Relaxed surfaces of CNb2B2 (R-3m)

Miller indices refer to the conventional cell with roughly a = 3.1 Å, c = 17.7 Å. A slab's termination, or an adsorbate's site, needn't be the most stable one. Unless it was free, the lattice is the bulk crystal's, which may come from another functional.

A (01-15) slab (12 B, 6 C and 12 Nb atoms), relaxed in r2SCAN:
30
Lattice="3.1031 0 0 1.5515 7.4981 0 0 0 26.2527" pbc="T T F"
B 3.102 2.532 7.471
C 3.103 5.956 7.663
Nb 1.551 4.402 7.797
Nb 3.103 0.039 7.93
B 1.551 1.916 7.873
B 1.551 0.865 9.548
Nb 3.102 2.667 9.862
C 1.551 4.325 9.867
Nb 3.103 5.98 9.988
B 3.103 0.3 10.252
B 1.552 6.717 11.719
Nb 1.551 1.057 11.958
C 3.103 2.685 12.043
Nb 1.551 4.284 12.115
B 3.103 6.16 12.41
B 3.103 5.098 13.843
Nb 1.552 6.974 14.137
C 1.552 1.074 14.21
Nb 3.103 2.702 14.294
B 1.552 4.54 14.534
B 1.552 3.459 16.001
Nb 3.103 5.278 16.264
Nb 1.552 1.092 16.391
C 1.552 6.932 16.386
B 3.103 2.894 16.705
Nb 1.551 3.72 18.322
B 3.104 1.844 18.38
Nb 1.552 6.855 18.455
C 3.103 5.302 18.589
B 1.552 1.227 18.782
